Relaxed structures: Pnma IrSi(011) on R3m InSe(0001)

3 cells of IrSi(011) on 8 of InSe(0001), with [01-1] along [10-10]; the film is strained by −1.0% and −3.0% in the plane and +3.0% along its normal. The learned potential PET-MAD placed the film on the substrate, for up to three pairs of terminations. DFT then relaxed up to 6 Å on each side of the interface, with the rest of the substrate held and the rest of the film rigid, and the same atoms of each slab alone.

The strained slab of Pnma IrSi(011) alone (48 Ir and 48 Si atoms), relaxed in r2SCAN+rVV10:
96
Lattice="0 6.9663 0 -16.088 0 0 0 0 24" pbc="T T F"
Si -15.977 1.312 6.825
Si -10.614 1.312 6.825
Si -5.252 1.312 6.825
Si -11.437 4.795 6.825
Si -6.075 4.795 6.825
Si -0.712 4.795 6.825
Ir -14.996 3.343 7.417
Ir -9.634 3.343 7.417
Ir -4.271 3.343 7.417
Ir -12.418 6.826 7.415
Ir -7.056 6.826 7.415
Ir -1.693 6.826 7.415
Ir -12.319 2.782 7.658
Ir -6.956 2.782 7.658
Ir -1.593 2.782 7.658
Ir -15.096 6.265 7.656
Ir -9.733 6.265 7.656
Ir -4.37 6.265 7.656
Si -14.05 1.338 8.442
Si -8.688 1.338 8.443
Si -3.325 1.339 8.442
Si -13.364 4.822 8.441
Si -8.001 4.822 8.441
Si -2.639 4.822 8.441
Si -16.021 3.002 9.508
Si -10.658 3.002 9.508
Si -5.295 3.002 9.508
Si -11.393 6.486 9.507
Si -6.031 6.486 9.507
Si -0.668 6.486 9.507
Ir -12.366 1.527 10.394
Ir -7.003 1.528 10.394
Ir -1.641 1.527 10.394
Ir -15.048 5.01 10.393
Ir -9.686 5.011 10.393
Ir -4.323 5.011 10.393
Ir -15.05 1.041 10.616
Ir -9.687 1.041 10.616
Ir -4.325 1.041 10.615
Ir -12.364 4.524 10.613
Ir -7.002 4.524 10.614
Ir -1.639 4.524 10.614
Si -14.094 3.058 11.486
Si -8.732 3.058 11.486
Si -3.369 3.058 11.486
Si -13.319 6.54 11.486
Si -7.956 6.541 11.486
Si -2.594 6.54 11.486
Si -11.397 1.163 12.525
Si -6.034 1.163 12.525
Si -0.671 1.163 12.525
Si -16.017 4.646 12.525
Si -10.654 4.646 12.525
Si -5.292 4.646 12.525
Ir -12.365 3.162 13.367
Ir -7.003 3.162 13.367
Ir -1.64 3.162 13.367
Ir -15.047 6.645 13.368
Ir -9.685 6.645 13.368
Ir -4.322 6.645 13.368
Ir -15.051 2.714 13.619
Ir -9.688 2.714 13.619
Ir -4.326 2.714 13.619
Ir -12.363 6.196 13.62
Ir -7 6.196 13.62
Ir -1.638 6.196 13.62
Si -13.38 1.213 14.485
Si -8.017 1.213 14.485
Si -2.655 1.213 14.485
Si -14.035 4.696 14.486
Si -8.672 4.696 14.486
Si -3.31 4.696 14.486
Si -11.389 2.815 15.539
Si -6.027 2.815 15.539
Si -0.664 2.815 15.539
Si -16.028 6.297 15.538
Si -10.665 6.297 15.538
Si -5.302 6.297 15.538
Ir -12.423 4.852 16.349
Ir -7.06 4.852 16.349
Ir -1.697 4.852 16.349
Ir -14.992 1.371 16.351
Ir -9.63 1.371 16.351
Ir -4.267 1.371 16.351
Ir -12.328 0.801 16.538
Ir -6.965 0.801 16.538
Ir -1.603 0.801 16.538
Ir -15.087 4.281 16.542
Ir -9.725 4.281 16.542
Ir -4.362 4.281 16.542
Si -13.281 2.838 17.218
Si -7.918 2.838 17.218
Si -2.555 2.838 17.218
Si -14.133 6.319 17.219
Si -8.771 6.319 17.219
Si -3.408 6.319 17.219
